Relaxed point defects in Mg2CuGaS4 (Pmn21)

Each is one defect in a periodic cell, named by the atoms that it adds and removes. Nearby atoms may have rearranged, and its site needn't be the most stable one. Unless it was free, the lattice is the bulk crystal's, which may come from another functional.

Cu in place of one S atom (Cu9Ga8Mg16S31, charge -1), loosely relaxed in r2SCAN+rVV10:
64
Lattice="7.7296 6.6846 -6.3285 7.7296 -6.6846 -6.3285 -7.7296 6.6846 -6.3285" pbc="T T T"
S 7.73 5.66 -16.655
Mg 5.839 4.351 -15.842
Mg 9.621 4.35 -15.842
Cu 3.886 7.759 -15.804
S 3.826 0.994 -13.514
S 11.634 0.995 -13.514
S 3.878 7.678 -13.503
S 5.754 4.534 -13.381
S 9.706 4.534 -13.381
S 1.956 11.212 -13.366
S 7.73 1.073 -13.35
S 1.88 4.57 -13.303
Mg 5.767 2.183 -12.694
Mg 9.693 2.184 -12.693
Mg 1.931 2.202 -12.633
Ga 3.846 5.571 -12.638
Cu 7.73 5.593 -12.644
Cu 0 5.86 -12.621
Mg 1.949 8.869 -12.628
Cu 0 12.283 -12.636
Ga -0.001 7.032 -10.561
S 3.776 5.6 -10.358
S 3.819 -1.075 -10.341
S 11.64 -1.075 -10.341
S 5.741 2.195 -10.258
S 9.717 2.196 -10.257
S 7.73 5.683 -10.328
S 7.73 -0.981 -10.154
S -1.886 2.182 -10.187
S 1.887 2.181 -10.186
S -1.85 8.723 -10.228
S 1.85 8.722 -10.229
Ga 7.729 1.248 -9.619
Ga 0 1.084 -9.477
Cu 3.844 1.073 -9.475
Mg -1.711 4.546 -9.529
Mg 1.714 4.545 -9.53
Mg 5.758 4.508 -9.482
Mg 9.703 4.509 -9.482
Cu -3.829 7.772 -9.517
Cu 3.829 7.774 -9.518
Mg 5.772 -2.176 -9.427
Mg 9.687 -2.176 -9.427
Cu 0.003 6.007 -8.39
S 7.729 1.25 -7.383
S 7.73 -5.627 -7.201
S 3.852 0.994 -7.174
S 0 1.057 -7.192
S 5.85 -2.114 -6.975
S -1.955 4.548 -7.001
S 5.774 4.528 -7.038
S 1.954 4.55 -7.003
Mg 5.801 -4.482 -6.305
Ga 3.884 -1.114 -6.309
Mg -1.942 2.206 -6.305
Mg 1.942 2.207 -6.305
Mg 5.78 2.185 -6.298
Ga -3.878 5.576 -6.3
Ga 3.878 5.577 -6.3
Cu -0.002 5.626 -6.029
S 3.955 -1.086 -4.029
S -1.918 2.17 -3.853
S 1.918 2.17 -3.853
Ga 0 1.122 -3.156

Cu in place of one S atom (Cu9Ga8Mg16S31, charge -3), relaxed in r2SCAN+rVV10:
64
Lattice="7.7296 6.6846 -6.3285 7.7296 -6.6846 -6.3285 -7.7296 6.6846 -6.3285" pbc="T T T"
S 7.729 5.703 -16.704
Mg 5.75 4.638 -15.79
Mg 9.71 4.641 -15.792
Cu 3.829 7.74 -15.783
S 2.079 4.326 -13.515
S 3.759 7.69 -13.49
S 5.769 4.644 -13.356
S 9.686 4.645 -13.358
S 1.961 11.111 -13.38
S 7.73 1.196 -13.344
Mg 5.694 2.261 -12.73
Mg 9.767 2.262 -12.732
Mg 1.94 2.091 -12.603
Cu -0.006 4.715 -12.616
Ga 3.805 5.574 -12.643
Cu 7.728 5.659 -12.584
Mg 1.795 8.775 -12.464
Cu 0 6.042 -10.762
S 3.92 -1.031 -10.446
S 11.539 -1.034 -10.445
S 5.565 2.295 -10.372
S 9.896 2.295 -10.374
S 3.68 5.666 -10.379
S 7.729 5.648 -10.29
S 7.729 -0.801 -10.233
S -1.945 2.095 -10.169
S 1.943 2.097 -10.169
S -1.978 9.039 -10.048
S 1.985 9.042 -10.048
Mg -1.585 4.501 -9.67
Mg 1.582 4.503 -9.666
Mg 5.887 -2.15 -9.612
Mg 9.571 -2.151 -9.611
Ga -0.001 1.126 -9.526
Cu 3.898 1.059 -9.455
Mg 5.672 4.497 -9.521
Mg 9.785 4.496 -9.521
Cu 3.887 7.823 -9.544
Ga 0.006 7.765 -9.32
Ga 7.731 1.586 -9.118
S 7.73 -5.673 -7.257
S 5.643 -2.36 -7.189
S 3.968 1.005 -7.161
S -0.001 1.076 -7.233
S -3.912 7.614 -7.245
S 3.914 7.613 -7.243
S 5.769 4.426 -7.051
S -1.894 4.535 -7.124
S 1.892 4.535 -7.121
S 7.729 0.511 -6.373
Mg -1.983 2.203 -6.42
Mg 1.98 2.202 -6.419
Ga -3.843 5.511 -6.394
Ga 3.843 5.511 -6.393
Cu 7.729 5.542 -6.371
Mg 5.792 -4.593 -6.274
Ga 3.92 -1.11 -6.314
Cu 0.004 5.67 -6.198
Mg 5.934 2.09 -6.135
S 4.048 -1.019 -4.05
S -1.89 2.159 -3.965
S 1.892 2.159 -3.964
Ga 0.001 1.109 -3.225
Cu 3.847 1.14 -3.217

Cu in place of one S atom (Cu9Ga8Mg16S31, charge +2, atomic moments summing to 0.7 μB), loosely relaxed in r2SCAN+rVV10:
64
Lattice="7.7296 6.6846 -6.3285 7.7296 -6.6846 -6.3285 -7.7296 6.6846 -6.3285" pbc="T T T"
S 7.812 5.74 -16.701
Mg 9.64 4.415 -15.879
Mg 5.883 4.484 -15.911
Cu 3.947 7.821 -15.834
Ga 6.52 7.285 -15.487
S 11.586 0.993 -13.57
S 7.739 1.087 -13.623
Mg 2.021 2.229 -13.64
S 3.999 0.971 -13.503
S 3.883 7.723 -13.524
S 5.816 4.531 -13.444
S 9.763 4.498 -13.402
S 1.957 4.604 -13.39
S 1.98 11.218 -13.392
Ga 3.912 5.587 -12.751
Mg 9.671 2.139 -12.653
Mg 1.937 8.888 -12.695
Mg 5.85 2.231 -12.641
Cu 7.568 5.779 -12.648
Cu 0.04 12.225 -12.635
S 3.965 5.601 -10.478
S 3.818 -1.049 -10.386
S 11.642 -1.019 -10.386
S 7.706 -0.916 -10.404
S -1.996 2.369 -10.382
S -0.032 5.735 -10.386
S 7.766 5.721 -10.384
S 1.888 8.79 -10.258
S -1.991 8.871 -10.294
S 5.847 2.218 -10.209
S 9.674 2.18 -10.226
Ga -0.102 7.862 -9.578
Mg 5.809 -2.125 -9.528
Mg 9.636 -1.987 -9.5
Ga 7.762 1.17 -9.518
Mg 5.86 4.538 -9.476
Mg 9.683 4.511 -9.502
Cu 3.827 7.696 -9.534
Cu -3.868 7.787 -9.469
Mg -1.907 4.555 -9.413
Cu 4.328 0.826 -9.319
Mg 1.994 5.439 -9.21
Cu 1.788 0.006 -7.549
S 7.732 1.085 -7.252
S 7.731 -5.691 -7.211
S 0.022 1.293 -7.222
S 5.857 -2.121 -7.095
S 3.83 0.989 -7.146
S 5.799 4.556 -7.056
S -1.923 4.516 -6.99
S 1.993 4.575 -6.997
Mg 5.81 -4.471 -6.442
Mg 5.819 2.238 -6.393
Cu 0.008 5.666 -6.368
Ga 3.985 -1.19 -6.265
Cu 7.746 -1.025 -6.343
Ga -3.847 5.556 -6.338
Ga 3.921 5.61 -6.308
Mg -1.978 2.214 -6.212
Mg 1.976 2.339 -6.148
S 3.882 -1.005 -4.027
S -1.967 2.194 -3.81
S 1.877 2.255 -3.702
Ga -0.09 1.096 -3.147

Cu in place of one S atom (Cu9Ga8Mg16S31, charge -2, atomic moments summing to 0.5 μB), relaxed in r2SCAN+rVV10:
64
Lattice="7.7296 6.6846 -6.3285 7.7296 -6.6846 -6.3285 -7.7296 6.6846 -6.3285" pbc="T T T"
S 7.729 5.714 -16.701
Mg 5.785 4.591 -15.785
Mg 9.675 4.591 -15.785
Cu 3.87 7.776 -15.816
S 2.099 4.328 -13.504
S 3.783 7.679 -13.511
S 7.729 1.117 -13.432
S 5.778 4.606 -13.354
S 9.679 4.606 -13.355
S 1.959 11.118 -13.385
Mg 5.719 2.222 -12.736
Mg 9.739 2.222 -12.735
Mg 1.959 2.081 -12.598
Ga 3.832 5.575 -12.644
Cu 7.729 5.631 -12.581
Mg 1.833 8.789 -12.523
Cu 0 5.952 -10.852
S 3.876 -1.033 -10.412
S 11.584 -1.033 -10.411
S 5.583 2.275 -10.38
S 9.874 2.274 -10.379
S 3.694 5.664 -10.376
S 7.73 5.662 -10.287
S 7.729 -0.772 -10.174
S -1.905 2.169 -10.165
S 1.905 2.17 -10.164
S -1.945 8.972 -10.08
S 1.946 8.972 -10.079
Mg 5.873 -2.139 -9.619
Mg 9.586 -2.138 -9.618
Ga 0 1.129 -9.5
Cu 3.859 1.091 -9.488
Mg 5.689 4.487 -9.531
Mg 9.77 4.486 -9.53
Mg -1.641 4.555 -9.52
Mg 1.641 4.556 -9.519
Cu 3.885 7.816 -9.539
Ga 0 7.742 -9.403
Ga 7.728 1.634 -9.129
S 7.73 -5.665 -7.222
S 5.629 -2.356 -7.176
S 3.946 0.994 -7.183
S 0 1.059 -7.214
S -3.901 7.603 -7.242
S 3.901 7.602 -7.24
S 5.771 4.433 -7.057
S -1.897 4.532 -7.036
S 1.896 4.532 -7.035
Cu 7.728 -1.708 -6.741
S 7.73 0.555 -6.366
Mg -1.975 2.177 -6.385
Mg 1.975 2.177 -6.385
Ga -3.865 5.514 -6.357
Ga 3.865 5.514 -6.356
Cu 7.729 5.541 -6.365
Mg 5.771 -4.603 -6.27
Ga 3.895 -1.11 -6.316
Mg 5.897 2.104 -6.195
Cu -0.001 5.673 -6.128
S 4.035 -1.021 -4.049
S -1.89 2.163 -3.937
S 1.89 2.163 -3.937
Ga 0 1.111 -3.185
Cu 3.845 1.131 -3.213

Cu in place of one Mg atom (Cu9Ga8Mg15S32, charge -1), relaxed in r2SCAN+rVV10:
64
Lattice="7.7296 6.6846 -6.3285 7.7296 -6.6846 -6.3285 -7.7296 6.6846 -6.3285" pbc="T T T"
S 7.718 5.694 -16.681
Mg 5.8 4.51 -15.804
Mg 9.649 4.52 -15.826
Cu 3.87 7.762 -15.812
S 3.757 1.036 -13.481
S 11.616 0.997 -13.494
S 7.706 1.065 -13.531
S 3.86 7.654 -13.502
S 5.776 4.513 -13.362
S 9.681 4.52 -13.373
S 1.942 11.191 -13.363
S 1.951 4.413 -13.323
Mg 5.707 2.166 -12.663
Mg 9.67 2.18 -12.657
Ga 3.819 5.517 -12.666
Cu 0.048 5.576 -12.66
Cu 1.94 2.196 -12.606
Cu 7.726 5.61 -12.649
Mg 1.946 8.859 -12.646
S 3.869 -1.053 -10.381
S 11.576 -1.066 -10.377
S 3.865 5.638 -10.377
S 7.75 -0.995 -10.338
S 1.921 2.151 -10.294
S 0 5.699 -10.343
S 7.733 5.705 -10.339
S -1.911 2.166 -10.212
S 5.815 2.162 -10.205
S 9.646 2.172 -10.208
S -1.92 8.851 -10.201
S 1.911 8.854 -10.194
Mg 5.808 -2.181 -9.493
Ga 0.042 1.142 -9.529
Cu 3.832 1.098 -9.496
Ga 7.73 1.121 -9.497
Mg -1.922 4.498 -9.484
Mg 1.931 4.452 -9.543
Mg 5.806 4.506 -9.496
Mg 9.652 4.512 -9.476
Ga -0.007 7.806 -9.484
Cu 3.874 7.774 -9.477
Mg 9.657 -2.214 -9.418
Cu -3.885 7.769 -9.442
S 7.841 -5.578 -7.186
S 3.866 0.988 -7.183
S 7.733 1.043 -7.213
S -0.003 1.057 -7.235
S 1.948 4.524 -7.078
S 5.784 -2.167 -7.044
S -1.969 4.527 -7.038
S 5.779 4.524 -7.043
Mg 5.868 -4.519 -6.334
Ga 3.872 -1.126 -6.328
Mg -1.943 2.179 -6.322
Mg 1.932 2.188 -6.341
Mg 5.791 2.182 -6.321
Ga -3.891 5.624 -6.347
Cu -0.001 5.598 -6.323
Ga 3.857 5.559 -6.333
Cu 7.73 5.649 -6.347
S 3.868 -1.049 -4.046
S -1.899 2.166 -3.872
S 1.919 2.169 -3.908
Ga 0.027 1.13 -3.11

Cu in place of one Ga atom (Cu9Ga7Mg16S32, charge -2), relaxed in r2SCAN+rVV10:
64
Lattice="7.7296 6.6846 -6.3285 7.7296 -6.6846 -6.3285 -7.7296 6.6846 -6.3285" pbc="T T T"
S 7.729 5.713 -16.706
Mg 5.879 4.579 -15.83
Mg 9.579 4.579 -15.831
Cu 3.876 7.793 -15.824
S 3.846 0.98 -13.51
S 11.613 0.979 -13.511
S 7.73 1.063 -13.532
S 3.848 7.667 -13.503
S 1.945 4.505 -13.377
S 5.769 4.509 -13.362
S 9.692 4.508 -13.362
S 1.973 11.185 -13.392
Mg 5.766 2.18 -12.658
Mg 9.694 2.178 -12.658
Ga 3.857 5.558 -12.657
Mg 1.924 2.162 -12.561
Cu 0 5.6 -12.639
Cu 7.735 5.631 -12.631
Mg 1.95 8.869 -12.625
Cu 0 12.24 -12.635
S 3.871 -1.06 -10.372
S 11.588 -1.06 -10.373
S 3.859 5.657 -10.377
S 7.729 -0.991 -10.331
S 0 5.71 -10.33
S 7.73 5.677 -10.317
S -1.969 2.193 -10.202
S 1.968 2.192 -10.201
S 5.827 2.158 -10.213
S 9.631 2.159 -10.213
S -1.917 8.874 -10.183
S 1.916 8.874 -10.182
Mg 5.797 -2.197 -9.487
Mg 9.662 -2.197 -9.488
Cu 3.852 1.107 -9.495
Ga 7.729 1.13 -9.491
Cu -0.002 1.179 -9.498
Mg -1.93 4.445 -9.509
Mg 1.93 4.444 -9.51
Mg 5.785 4.497 -9.502
Mg 9.674 4.497 -9.501
Cu -3.87 7.787 -9.484
Ga 0 7.82 -9.49
Cu 3.869 7.787 -9.484
S 7.731 -5.645 -7.224
S 0 1.033 -7.199
S 3.882 0.982 -7.175
S 7.73 1.063 -7.203
S 5.757 4.501 -7.064
S 5.785 -2.18 -7.048
S -1.948 4.518 -7.041
S 1.947 4.519 -7.042
Mg -1.883 2.14 -6.367
Mg 1.883 2.14 -6.368
Ga 3.873 -1.126 -6.328
Mg 5.78 2.185 -6.297
Ga -3.856 5.553 -6.323
Cu -0.001 5.598 -6.317
Ga 3.856 5.552 -6.323
Mg 5.806 -4.523 -6.233
S 3.87 -1.028 -4.048
S -1.915 2.167 -3.894
S 1.914 2.167 -3.893
Ga -0.001 1.124 -3.165

Cu in place of one Ga atom (Cu9Ga7Mg16S32, charge -1, atomic moments summing to 0.9 μB), relaxed in r2SCAN+rVV10:
64
Lattice="7.7296 6.6846 -6.3285 7.7296 -6.6846 -6.3285 -7.7296 6.6846 -6.3285" pbc="T T T"
S 7.745 5.737 -16.744
Mg 5.863 4.582 -15.845
Mg 9.609 4.571 -15.84
S 3.854 0.983 -13.511
S 11.603 0.98 -13.514
S 7.73 1.055 -13.538
S 3.849 7.667 -13.501
S 1.946 4.49 -13.357
S 5.779 4.52 -13.376
S 9.685 4.517 -13.373
S 1.97 11.187 -13.392
Mg 5.778 2.179 -12.662
Mg 9.683 2.178 -12.661
Ga 3.856 5.557 -12.659
Cu 7.734 5.658 -12.663
Mg 1.93 2.145 -12.565
Cu 0 5.596 -12.641
Mg 1.943 8.866 -12.633
S 3.881 -1.053 -10.378
S 11.583 -1.054 -10.378
S 3.841 5.637 -10.378
S 7.729 -0.993 -10.331
S -0.002 5.692 -10.332
S 7.73 5.704 -10.344
S 1.955 2.122 -10.164
S -1.978 2.156 -10.182
S 5.837 2.169 -10.215
S 9.623 2.173 -10.216
S -1.909 8.881 -10.185
S 1.909 8.874 -10.187
Mg 5.801 -2.192 -9.476
Mg 9.658 -2.189 -9.475
Cu -0.02 1.145 -9.478
Cu 3.877 1.11 -9.499
Ga 7.732 1.123 -9.491
Cu 11.581 1.106 -9.495
Mg -1.93 4.443 -9.494
Mg 1.917 4.431 -9.493
Mg 5.791 4.508 -9.504
Mg 9.668 4.508 -9.503
Cu -3.858 7.779 -9.488
Ga -0.001 7.806 -9.492
Cu 3.859 7.775 -9.491
S 7.727 -5.641 -7.225
S 3.885 0.981 -7.175
S 0.007 1.092 -7.188
S 7.73 1.054 -7.208
S 5.759 4.502 -7.065
S 5.785 -2.192 -7.032
S -1.948 4.52 -7.037
S 1.947 4.518 -7.037
Ga 3.877 -1.127 -6.33
Mg -1.916 2.164 -6.339
Mg 1.926 2.162 -6.332
Mg 5.788 2.18 -6.302
Ga -3.856 5.556 -6.328
Cu 0 5.598 -6.314
Ga 3.855 5.556 -6.327
Cu 7.728 5.573 -6.333
Mg 5.793 -4.535 -6.242
S 3.879 -1.039 -4.051
S -1.922 2.168 -3.88
S 1.923 2.171 -3.875
Ga 0 1.14 -3.168

Mg in place of one S atom (Cu8Ga8Mg17S31, charge +2), relaxed in r2SCAN+rVV10:
64
Lattice="7.7296 6.6846 -6.3285 7.7296 -6.6846 -6.3285 -7.7296 6.6846 -6.3285" pbc="T T T"
S 7.81 5.769 -16.683
Mg 9.641 4.458 -15.825
Mg 5.862 4.668 -15.767
Cu 3.908 7.753 -15.797
S 3.819 0.938 -13.466
S 3.818 7.539 -13.474
S 9.661 4.472 -13.38
S 1.965 11.133 -13.366
S 1.895 4.373 -13.259
S 5.767 4.472 -13.321
Mg 5.777 2.116 -12.69
Cu 7.728 5.626 -12.707
Mg 1.913 8.791 -12.671
Mg 1.831 2.016 -12.599
Mg 9.625 2.183 -12.585
Ga 3.81 5.437 -12.615
Cu -0.017 5.533 -12.588
Cu 0.045 12.22 -12.623
S 3.863 -1.096 -10.38
S 11.556 -1.084 -10.352
S 7.742 -1.031 -10.369
S 7.766 5.686 -10.393
S 3.705 5.346 -10.273
S 0.045 5.71 -10.283
S -1.902 2.128 -10.233
S 9.663 2.139 -10.16
S 5.852 2.174 -10.235
S 1.867 8.751 -10.195
S -2.066 8.978 -10.216
Ga 0.275 1.326 -9.684
Ga -0.239 7.88 -9.636
Mg 5.814 -2.25 -9.51
Ga 7.757 1.068 -9.474
Mg -1.909 4.459 -9.528
Mg 5.878 4.527 -9.486
Mg 9.691 4.506 -9.484
Cu 3.964 7.648 -9.548
Mg 9.631 -2.207 -9.385
Cu 4.197 0.912 -9.403
Mg 2.447 3.233 -9.421
Mg 1.862 6.322 -8.681
S 0.007 1.036 -7.345
S 0.024 7.657 -7.296
S 7.615 -5.708 -7.211
S 3.784 0.988 -7.202
S 7.681 0.972 -7.201
S 3.75 7.534 -7.214
S 5.759 -2.195 -7.057
S -1.957 4.447 -7.067
S 2.003 4.371 -7.146
S 5.822 4.472 -7.048
Mg -1.95 2.082 -6.417
Mg 5.7 -4.529 -6.329
Ga 3.84 -1.17 -6.348
Mg 5.75 2.147 -6.346
Ga 3.925 5.424 -6.263
Ga -3.852 5.489 -6.343
Cu -0.037 5.523 -6.335
Mg 1.825 2.046 -6.197
S 3.893 -1.029 -4.074
S -1.936 2.095 -3.941
S 1.871 2.165 -3.807
Ga -0.025 1.08 -3.15
Cu 3.807 1.067 -3.116

Mg in place of one S atom (Cu8Ga8Mg17S31, charge +4), relaxed in r2SCAN+rVV10:
64
Lattice="7.7296 6.6846 -6.3285 7.7296 -6.6846 -6.3285 -7.7296 6.6846 -6.3285" pbc="T T T"
S 7.641 5.628 -16.755
Mg 9.602 4.447 -15.831
Mg 5.753 4.446 -15.719
Cu 3.816 7.774 -15.745
Mg 1.967 2.101 -13.598
S 9.65 4.495 -13.409
S 3.837 7.526 -13.45
S 5.773 4.44 -13.286
S 1.877 4.464 -13.305
S 1.931 11.117 -13.344
Cu 7.721 5.584 -12.736
Mg 1.932 8.772 -12.657
Mg 5.832 2.088 -12.642
Mg 9.632 2.197 -12.615
Ga 3.811 5.415 -12.598
Cu -0.052 5.552 -12.601
S 7.951 5.797 -10.465
S 3.8 -1.079 -10.379
S 7.664 -0.945 -10.398
S 11.6 -1.043 -10.305
S -2.062 2.211 -10.286
S 3.786 5.375 -10.251
S 0.056 5.708 -10.32
S 9.634 2.168 -10.187
S 5.833 2.279 -10.182
S 1.866 8.767 -10.201
S -2.081 8.883 -10.241
Mg 6.058 4.722 -9.648
Ga -0.206 7.856 -9.64
Mg 5.777 -2.211 -9.526
Ga 7.75 1.127 -9.458
Mg -1.873 4.547 -9.47
Mg 9.749 4.496 -9.451
Cu 3.882 7.664 -9.536
Mg 9.58 -2.01 -9.416
Ga -0.585 0.846 -9.418
Cu 4.366 0.805 -9.368
Mg 1.851 6.167 -8.728
Mg 3.726 3.358 -8.612
S -0.047 1.029 -7.282
S 0.053 7.654 -7.316
S 3.78 1.027 -7.207
S 7.708 0.977 -7.207
S 5.665 4.403 -7.181
S 3.753 7.549 -7.205
S -3.764 7.556 -7.186
S 5.764 -2.171 -7.082
S -1.985 4.412 -7.039
S 2.016 4.367 -7.045
Mg 5.713 -4.514 -6.427
Ga 3.837 -1.209 -6.361
Cu 7.69 5.459 -6.403
Mg -2.014 2.099 -6.318
Mg 5.812 2.102 -6.312
Ga -3.883 5.468 -6.332
Cu -0.132 5.582 -6.341
Ga 3.886 5.505 -6.196
Mg 1.836 2.057 -6.131
S 3.91 -1.045 -4.104
S -1.989 2.118 -3.882
S 1.851 2.26 -3.693
Cu 3.785 1.024 -3.152
Ga -0.095 1.113 -3.151
S -0.109 0.922 -0.885

Mg in place of one S atom (Cu8Ga8Mg17S31, charge -2), loosely relaxed in r2SCAN+rVV10:
64
Lattice="7.7296 6.6846 -6.3285 7.7296 -6.6846 -6.3285 -7.7296 6.6846 -6.3285" pbc="T T T"
S 7.826 6.069 -16.726
Mg 6.094 4.338 -16.398
Mg 9.462 4.622 -15.68
Cu 3.753 7.78 -15.714
Mg 6.124 6.797 -14.838
S 6.619 4.487 -14.023
S 7.607 1.045 -13.5
S 1.694 4.528 -13.456
S 11.51 1.003 -13.366
S 4.01 7.381 -13.432
S 1.989 11.112 -13.338
S 9.657 4.648 -13.244
Mg 1.985 2.204 -12.895
Mg 5.68 2.571 -12.765
Mg 9.545 2.255 -12.662
Cu 7.611 6.253 -12.68
Cu -0.093 5.658 -12.578
Mg 2.111 8.723 -12.643
Cu 0.043 12.217 -12.641
Ga 3.922 4.771 -12.427
S 2.424 2.447 -10.556
S 7.734 -0.957 -10.353
S 3.808 -1.077 -10.32
S 11.681 -1.109 -10.323
S -0.013 5.651 -10.269
S 7.661 5.711 -10.336
S -1.972 8.676 -10.338
S 5.897 2.231 -10.247
S 9.65 2.191 -10.193
S 3.826 5.831 -10.192
S 1.808 8.955 -10.169
S -1.956 2.154 -10.092
Mg 9.65 -2.201 -9.5
Cu 3.961 1.096 -9.496
Ga 7.744 1.148 -9.492
Mg 9.611 4.537 -9.465
Mg 5.806 -2.098 -9.419
Mg -1.941 4.455 -9.353
Mg 1.993 4.554 -9.415
Mg 5.705 4.554 -9.443
Ga -0.042 7.78 -9.448
Cu 3.743 7.937 -9.33
Ga 0.652 1.655 -9.247
S 7.698 -5.678 -7.186
S 3.728 0.982 -7.19
S 7.76 1.087 -7.203
S -3.773 7.599 -7.201
S 5.757 -2.182 -6.97
S 1.893 4.376 -6.962
S 5.747 4.5 -6.956
S -1.947 4.312 -6.91
Mg 1.466 1.819 -6.436
Mg 5.713 2.102 -6.436
Cu -0.041 5.568 -6.351
Ga 3.877 -1.124 -6.282
Ga -3.822 5.503 -6.276
Ga 3.761 5.522 -6.284
Mg 5.773 -4.539 -6.197
Mg -1.769 1.859 -6.084
S 3.874 -1.085 -3.993
S 1.851 2.141 -3.931
S -1.972 2.241 -3.699
Ga -0.052 1.137 -3.122
Cu 3.759 1.062 -3.148

Mg in place of one S atom (Cu8Ga8Mg17S31, charge -4), loosely relaxed in r2SCAN+rVV10:
64
Lattice="7.7296 6.6846 -6.3285 7.7296 -6.6846 -6.3285 -7.7296 6.6846 -6.3285" pbc="T T T"
S 7.787 5.727 -16.661
Mg 9.704 4.558 -15.816
Mg 5.788 4.66 -15.79
Cu 3.946 7.829 -15.682
S 3.889 1.027 -13.541
S 2.056 4.493 -13.408
S 9.664 4.521 -13.387
S 3.883 7.771 -13.427
S 1.97 11.242 -13.381
S 5.815 4.612 -13.346
S 7.681 1.096 -12.756
Mg 9.812 2.112 -12.715
Mg 1.943 2.178 -12.69
Ga 3.901 5.63 -12.64
Cu 7.773 5.66 -12.626
Cu 0.133 12.452 -12.634
Mg 5.703 2.32 -12.48
Mg 1.917 8.907 -12.547
Cu 0.074 5.144 -12.258
S 3.949 -1.071 -10.397
S 10.137 2.442 -10.38
Mg -1.541 4.467 -10.43
S 3.684 5.635 -10.397
S 11.592 -0.933 -10.261
S 1.999 2.07 -10.292
S 7.76 5.669 -10.325
Ga -0.151 7.661 -10.263
S -2.103 9.124 -10.267
S -1.837 2.071 -10.203
Mg 1.466 4.499 -10.163
S 7.719 -1.232 -10.091
S 5.596 2.349 -10.124
S 1.984 8.961 -10.13
Mg 9.766 -2.259 -9.524
Cu 3.882 1.027 -9.457
Ga 0.101 1.156 -9.483
Mg 9.824 4.592 -9.516
Mg 5.777 -2.352 -9.419
Mg 5.698 4.608 -9.441
Cu 3.84 7.736 -9.402
Ga 7.922 1.317 -9.347
Mg -0.391 6.269 -8.169
S 1.202 4.513 -7.734
S 7.714 -5.527 -7.29
S -2.047 4.582 -7.253
S 3.858 0.982 -7.188
S 0.138 1.095 -7.191
S 3.789 7.271 -7.166
S 6.095 4.552 -7.074
S 5.637 -2.382 -6.968
Mg 2.072 2.585 -6.49
Mg -1.826 2.277 -6.424
Mg 5.757 2.279 -6.362
Mg 5.597 -4.819 -6.296
Ga 3.809 -1.106 -6.324
S 7.692 0.793 -6.302
Ga -3.858 5.591 -6.349
Ga 3.782 4.863 -6.224
Cu -0.032 5.055 -5.899
S 4.061 -0.947 -4.068
S -1.965 2.056 -3.96
S 1.907 2.127 -4.013
Ga 0.008 1.129 -3.255
Cu 3.861 1.182 -3.193

Mg in place of one S atom (Cu8Ga8Mg17S31, charge +1, atomic moments summing to 0.5 μB), relaxed in r2SCAN+rVV10:
64
Lattice="7.7296 6.6846 -6.3285 7.7296 -6.6846 -6.3285 -7.7296 6.6846 -6.3285" pbc="T T T"
S 7.766 5.803 -16.663
Mg 9.623 4.521 -15.839
Mg 5.857 4.644 -15.762
Cu 3.846 7.69 -15.766
S 3.822 7.535 -13.455
S 9.666 4.482 -13.387
S 1.961 11.133 -13.373
S 5.759 4.449 -13.308
S 1.929 4.295 -13.215
Mg 5.763 2.091 -12.657
Cu 7.715 5.603 -12.659
Mg 1.918 8.796 -12.665
Mg 9.637 2.196 -12.586
Ga 3.803 5.43 -12.596
Cu 0.031 5.495 -12.586
Cu 0.043 12.254 -12.608
Mg 2.006 1.929 -12.304
S 3.857 -1.053 -10.41
S 7.774 -1.046 -10.357
S 11.537 -1.128 -10.34
S 3.738 5.44 -10.264
S 0.065 5.693 -10.269
S 7.747 5.688 -10.345
S -2.046 8.962 -10.261
S -2.047 2.123 -10.25
S 5.912 2.143 -10.224
S 9.667 2.136 -10.165
S 1.864 8.788 -10.186
Cu 3.915 1.129 -9.652
Ga 0.158 1.416 -9.654
Ga -0.228 7.876 -9.637
Mg 5.803 -2.192 -9.512
Ga 7.778 1.06 -9.472
Mg 2.361 3.298 -9.549
Mg -1.916 4.435 -9.54
Mg 5.853 4.482 -9.488
Mg 9.686 4.5 -9.493
Cu 3.953 7.704 -9.547
Mg 9.629 -2.267 -9.343
Mg 1.888 6.334 -8.666
S -0.036 1.007 -7.301
S 3.796 0.969 -7.305
S 0.034 7.658 -7.297
S 7.735 -5.651 -7.157
S 7.708 0.946 -7.19
S 1.997 4.372 -7.164
S 3.761 7.534 -7.193
S -3.875 7.585 -7.211
S 5.777 -2.199 -7.064
S -1.939 4.421 -7.071
S 5.829 4.479 -7.042
Ga 3.858 -1.149 -6.382
Mg -1.947 2.072 -6.351
Mg 5.742 2.125 -6.407
Ga -3.837 5.476 -6.366
Mg 5.746 -4.542 -6.34
Mg 1.849 2.011 -6.268
Ga 3.915 5.407 -6.258
Cu -0.015 5.512 -6.33
S 3.892 -1.047 -4.102
S -1.913 2.13 -3.879
S 1.885 2.145 -3.863
Cu 3.821 1.058 -3.178
Ga 0.01 1.092 -3.103
